Relaxed structures from a DFT study of Ni(CH2CCH2) adsorbed on Ni-terminated δ-Ni2Si(100) (axes b < a < c)

They can include metastable forms and reference structures, such as a clean host or a free molecule. Learned potentials proposed many of the starting structures, and made any amorphous part.

A slab (C3H4Ni49Si24), relaxed in rev-vdW-DF2 with the first 32 atoms held:
80
Lattice="10.2355 0 0 -0.551 10.2207 0 0 0 22.5" pbc="T T F"
Ni 0.311 1.679 6
Ni 7.85 4.234 6
Ni 5.154 6.789 6
Ni 2.457 9.344 6
Ni 4.737 0.949 6.646
Ni 2.041 3.504 6.646
Ni 9.58 6.059 6.646
Ni 6.883 8.614 6.646
Si 9.008 0.055 6.872
Si 6.311 2.61 6.872
Si 3.615 5.165 6.872
Si 0.918 7.72 6.872
Si 2.542 1.332 7.232
Si -0.155 3.887 7.232
Si 7.384 6.443 7.232
Si 4.687 8.998 7.232
Ni 8.507 2.226 7.459
Ni 5.81 4.782 7.459
Ni 3.114 7.337 7.459
Ni 0.417 9.892 7.459
Ni 6.777 0.401 8.104
Ni 4.081 2.956 8.104
Ni 1.384 5.511 8.104
Ni 8.923 8.067 8.104
Ni 0.762 2.154 8.508
Ni 8.3 4.709 8.508
Ni 5.604 7.264 8.508
Ni 2.907 9.819 8.508
Ni 9.268 0.329 9.154
Ni 6.571 2.884 9.154
Ni 3.874 5.439 9.154
Ni 1.178 7.994 9.154
Si 9.832 6.325 9.248
Si 5.001 1.226 9.361
Si 2.309 3.772 9.35
Si 7.136 8.897 9.351
Si 8.728 2.453 9.8
Si 6.025 5.014 9.8
Si 3.343 7.571 9.79
Si 0.639 10.133 9.79
Ni 2.778 1.577 9.931
Ni 0.086 4.125 9.905
Ni 7.609 6.696 9.905
Ni 4.919 9.246 9.931
Ni 7.197 0.839 10.556
Ni 4.496 3.398 10.556
Ni 1.825 5.92 10.565
Ni 9.307 8.529 10.566
Ni 0.352 1.73 11.045
Ni 7.866 4.25 11.004
Ni 5.203 6.832 11.045
Ni 2.493 9.382 11.045
Ni 9.584 6.063 11.421
Ni 4.721 0.931 11.59
Ni 2.025 3.509 11.592
Ni 6.89 8.598 11.593
Si 0.899 7.699 12.046
Si -0.149 3.833 12.21
Si 7.33 6.445 12.211
Ni 3.114 7.305 12.231
Ni 0.386 9.89 12.231
Si 2.527 1.327 12.263
Ni 8.473 2.195 12.269
Si 6.248 2.542 12.348
Ni 5.781 4.745 12.269
Si 4.684 8.983 12.263
Si 3.522 5.092 12.358
Si 8.389 10.177 12.36
Ni 6.739 0.363 12.922
Ni 4.045 2.915 12.922
Ni 1.27 5.558 12.975
Ni 8.978 7.953 12.976
Ni 8.523 4.943 13.403
C 9.551 6.023 14.603
C 0.661 5.63 14.909
C 9.095 7.348 14.91
H 0.831 4.569 15.128
H 8.028 7.467 15.136
H 1.253 6.31 15.541
H 9.749 7.974 15.536

A slab (C3H4Ni49Si24), relaxed in rev-vdW-DF2 with the first 32 atoms held:
80
Lattice="10.2355 0 0 -0.551 10.2207 0 0 0 22.5" pbc="T T F"
Ni 0.311 1.679 6
Ni 7.85 4.234 6
Ni 5.154 6.789 6
Ni 2.457 9.344 6
Ni 4.737 0.949 6.646
Ni 2.041 3.504 6.646
Ni 9.58 6.059 6.646
Ni 6.883 8.614 6.646
Si 9.008 0.055 6.872
Si 6.311 2.61 6.872
Si 3.615 5.165 6.872
Si 0.918 7.72 6.872
Si 2.542 1.332 7.232
Si -0.155 3.887 7.232
Si 7.384 6.443 7.232
Si 4.687 8.998 7.232
Ni 8.507 2.226 7.459
Ni 5.81 4.782 7.459
Ni 3.114 7.337 7.459
Ni 0.417 9.892 7.459
Ni 6.777 0.401 8.104
Ni 4.081 2.956 8.104
Ni 1.384 5.511 8.104
Ni 8.923 8.067 8.104
Ni 0.762 2.154 8.508
Ni 8.3 4.709 8.508
Ni 5.604 7.264 8.508
Ni 2.907 9.819 8.508
Ni 9.268 0.329 9.154
Ni 6.571 2.884 9.154
Ni 3.874 5.439 9.154
Ni 1.178 7.994 9.154
Si 9.827 6.321 9.183
Si 2.314 3.766 9.341
Si 7.131 8.9 9.341
Si 4.999 1.222 9.356
Si 8.722 2.468 9.808
Si 6.038 5.009 9.803
Si 3.337 7.57 9.784
Si 0.637 10.132 9.784
Ni 2.777 1.569 9.929
Ni 0.091 4.13 9.88
Ni 7.615 6.698 9.893
Ni 4.912 9.242 9.931
Ni 7.192 0.842 10.55
Ni 4.498 3.388 10.546
Ni 1.855 5.897 10.596
Ni 9.289 8.549 10.573
Ni 0.338 1.714 11.045
Ni 5.178 6.808 11.042
Ni 7.904 4.299 11.094
Ni 2.478 9.367 11.056
Ni 9.644 6.108 11.344
Ni 4.71 0.913 11.583
Ni 2.018 3.483 11.581
Ni 6.863 8.595 11.58
Si 0.908 7.703 12.011
Si -0.163 3.817 12.16
Si 7.271 6.443 12.176
Ni 3.11 7.292 12.25
Ni 0.364 9.875 12.241
Si 2.515 1.307 12.261
Ni 8.457 2.182 12.267
Si 6.225 2.507 12.339
Ni 5.771 4.716 12.268
Si 3.532 5.069 12.296
Si 4.671 8.971 12.265
Si 8.365 10.172 12.317
Ni 6.723 0.343 12.928
Ni 4.032 2.891 12.914
Ni 1.254 5.524 13.01
Ni 8.917 7.899 12.952
Ni 8.766 5.222 13.419
H 9.655 7.767 14.499
C 0.009 5.653 14.574
C 9.305 6.691 14.74
H 1.306 3.971 14.987
C 1.141 5.046 15.069
H 8.685 6.703 15.645
H 1.764 5.579 15.796

A slab (C3H4Ni49Si24), relaxed in rev-vdW-DF2 with the first 32 atoms held:
80
Lattice="10.2355 0 0 -0.551 10.2207 0 0 0 22.5" pbc="T T F"
Ni 0.311 1.679 6
Ni 7.85 4.234 6
Ni 5.154 6.789 6
Ni 2.457 9.344 6
Ni 4.737 0.949 6.646
Ni 2.041 3.504 6.646
Ni 9.58 6.059 6.646
Ni 6.883 8.614 6.646
Si 9.008 0.055 6.872
Si 6.311 2.61 6.872
Si 3.615 5.165 6.872
Si 0.918 7.72 6.872
Si 2.542 1.332 7.232
Si -0.155 3.887 7.232
Si 7.384 6.443 7.232
Si 4.687 8.998 7.232
Ni 8.507 2.226 7.459
Ni 5.81 4.782 7.459
Ni 3.114 7.337 7.459
Ni 0.417 9.892 7.459
Ni 6.777 0.401 8.104
Ni 4.081 2.956 8.104
Ni 1.384 5.511 8.104
Ni 8.923 8.067 8.104
Ni 0.762 2.154 8.508
Ni 8.3 4.709 8.508
Ni 5.604 7.264 8.508
Ni 2.907 9.819 8.508
Ni 9.268 0.329 9.154
Ni 6.571 2.884 9.154
Ni 3.874 5.439 9.154
Ni 1.178 7.994 9.154
Si 2.293 3.77 9.245
Si 9.832 6.342 9.35
Si 5.006 1.216 9.35
Si 7.146 8.892 9.36
Si 8.722 2.459 9.801
Si 6.04 5.016 9.79
Si 3.336 7.579 9.79
Si 0.638 10.119 9.801
Ni 2.783 1.571 9.905
Ni 0.07 4.141 9.905
Ni 7.616 6.691 9.931
Ni 4.923 9.242 9.931
Ni 7.192 0.843 10.556
Ni 4.523 3.365 10.565
Ni 1.768 5.975 10.564
Ni 9.342 8.505 10.556
Ni 0.329 1.698 11.009
Ni 7.899 4.277 11.045
Ni 5.189 6.827 11.045
Ni 2.497 9.396 11.045
Ni 2.047 3.512 11.418
Ni 4.721 0.954 11.593
Ni 9.586 6.043 11.592
Ni 6.866 8.596 11.589
Si 3.596 5.146 12.045
Si 2.547 1.279 12.211
Si -0.209 3.89 12.211
Ni 5.81 4.75 12.232
Ni 3.081 7.336 12.232
Ni 8.477 2.191 12.269
Si 7.38 6.428 12.262
Si 4.672 8.993 12.263
Ni 0.382 9.861 12.269
Si 8.392 10.207 12.344
Si 6.217 2.536 12.359
Si 0.849 7.623 12.359
Ni 6.741 0.36 12.921
Ni 8.883 8.028 12.921
Ni 3.965 3.006 12.975
Ni 1.439 5.4 12.975
Ni 1.001 2.406 13.409
C 2.028 3.487 14.609
C 3.374 3.101 14.913
C 1.566 4.812 14.91
H 3.552 2.043 15.138
H 0.499 4.927 15.138
H 3.968 3.789 15.536
H 2.218 5.443 15.534

A slab (C3H4Ni49Si24), relaxed in rev-vdW-DF2 with the first 32 atoms held:
80
Lattice="10.2355 0 0 -0.551 10.2207 0 0 0 22.5" pbc="T T F"
Ni 0.311 1.679 6
Ni 7.85 4.234 6
Ni 5.154 6.789 6
Ni 2.457 9.344 6
Ni 4.737 0.949 6.646
Ni 2.041 3.504 6.646
Ni 9.58 6.059 6.646
Ni 6.883 8.614 6.646
Si 9.008 0.055 6.872
Si 6.311 2.61 6.872
Si 3.615 5.165 6.872
Si 0.918 7.72 6.872
Si 2.542 1.332 7.232
Si -0.155 3.887 7.232
Si 7.384 6.443 7.232
Si 4.687 8.998 7.232
Ni 8.507 2.226 7.459
Ni 5.81 4.782 7.459
Ni 3.114 7.337 7.459
Ni 0.417 9.892 7.459
Ni 6.777 0.401 8.104
Ni 4.081 2.956 8.104
Ni 1.384 5.511 8.104
Ni 8.923 8.067 8.104
Ni 0.762 2.154 8.508
Ni 8.3 4.709 8.508
Ni 5.604 7.264 8.508
Ni 2.907 9.819 8.508
Ni 9.268 0.329 9.154
Ni 6.571 2.884 9.154
Ni 3.874 5.439 9.154
Ni 1.178 7.994 9.154
Si 9.818 6.327 9.25
Si 5 1.218 9.42
Si 2.311 3.768 9.366
Si 7.13 8.896 9.412
Si 3.389 7.585 9.709
Si 8.74 2.466 9.788
Si 6.03 5.036 9.809
Si 0.643 10.161 9.761
Ni 0.1 4.151 9.902
Ni 7.598 6.691 9.941
Ni 2.779 1.587 9.992
Ni 4.939 9.241 10.014
Ni 7.189 0.848 10.549
Ni 4.516 3.39 10.549
Ni 9.28 8.562 10.531
Ni 1.925 5.962 10.602
Ni 2.499 9.31 10.909
Ni 0.388 1.785 11.021
Ni 7.887 4.246 11.062
Ni 5.067 6.865 11.134
Ni 9.563 6.017 11.444
Ni 2.031 3.564 11.627
Ni 4.68 0.912 11.672
Ni 6.936 8.532 11.695
Si 0.901 7.702 11.764
Ni 0.422 9.925 12.145
Ni 8.514 2.164 12.216
Si -0.172 3.868 12.236
Ni 5.801 4.783 12.219
Si 6.267 2.553 12.277
Si 3.546 5.176 12.287
Si 7.45 6.404 12.29
Si 8.424 10.148 12.344
Si 2.502 1.431 12.38
Si 4.726 8.96 12.372
Ni 3.001 7.384 12.609
Ni 6.783 0.384 12.923
Ni 4.08 3.002 12.93
Ni 1.222 5.549 12.984
Ni 9.251 7.937 13
Ni 2.726 9.701 13.296
C 0.604 7.291 14.074
C 1.922 7.982 14.284
H 1.72 9.079 14.595
H 9.594 5.66 14.811
C 0.364 6.08 14.765
H 2.518 7.522 15.093
H 1.024 5.803 15.6

A slab (C3H4Ni49Si24), relaxed in rev-vdW-DF2 with the first 32 atoms held:
80
Lattice="10.2355 0 0 -0.551 10.2207 0 0 0 22.5" pbc="T T F"
Ni 0.311 1.679 6
Ni 7.85 4.234 6
Ni 5.154 6.789 6
Ni 2.457 9.344 6
Ni 4.737 0.949 6.646
Ni 2.041 3.504 6.646
Ni 9.58 6.059 6.646
Ni 6.883 8.614 6.646
Si 9.008 0.055 6.872
Si 6.311 2.61 6.872
Si 3.615 5.165 6.872
Si 0.918 7.72 6.872
Si 2.542 1.332 7.232
Si -0.155 3.887 7.232
Si 7.384 6.443 7.232
Si 4.687 8.998 7.232
Ni 8.507 2.226 7.459
Ni 5.81 4.782 7.459
Ni 3.114 7.337 7.459
Ni 0.417 9.892 7.459
Ni 6.777 0.401 8.104
Ni 4.081 2.956 8.104
Ni 1.384 5.511 8.104
Ni 8.923 8.067 8.104
Ni 0.762 2.154 8.508
Ni 8.3 4.709 8.508
Ni 5.604 7.264 8.508
Ni 2.907 9.819 8.508
Ni 9.268 0.329 9.154
Ni 6.571 2.884 9.154
Ni 3.874 5.439 9.154
Ni 1.178 7.994 9.154
Si 9.83 6.326 9.25
Si 2.312 3.77 9.349
Si 5.002 1.226 9.37
Si 7.135 8.897 9.35
Si 8.724 2.458 9.799
Si 6.026 5.015 9.796
Si 3.345 7.575 9.789
Si 0.642 10.134 9.79
Ni 2.779 1.576 9.934
Ni 0.091 4.127 9.89
Ni 7.608 6.697 9.911
Ni 4.92 9.245 9.94
Ni 9.309 8.53 10.546
Ni 7.2 0.845 10.559
Ni 4.5 3.401 10.559
Ni 1.831 5.919 10.566
Ni 0.337 1.723 11.042
Ni 7.879 4.27 10.993
Ni 5.199 6.822 11.052
Ni 2.49 9.38 11.053
Ni 9.588 6.068 11.426
Ni 4.717 0.926 11.602
Ni 2.032 3.501 11.589
Ni 6.893 8.596 11.592
Si 0.883 7.688 12.053
Si -0.133 3.819 12.182
Si 7.336 6.456 12.232
Ni 3.1 7.298 12.238
Ni 0.378 9.883 12.23
Si 2.519 1.325 12.267
Ni 8.454 2.217 12.28
Ni 5.804 4.734 12.266
Si 3.539 5.088 12.301
Si 4.683 8.971 12.268
Si 8.382 10.201 12.311
Si 6.229 2.526 12.388
Ni 6.737 0.35 12.93
Ni 4.033 2.916 12.932
Ni 1.199 5.543 13
Ni 8.969 7.958 12.982
Ni 8.487 4.836 13.36
C -0.092 5.874 14.428
C 9.779 7.272 14.688
H 0.404 7.926 14.884
C 9.513 4.834 15.14
H 9.951 3.831 15.152
H 8.992 7.409 15.452
H 8.892 5.078 16.015
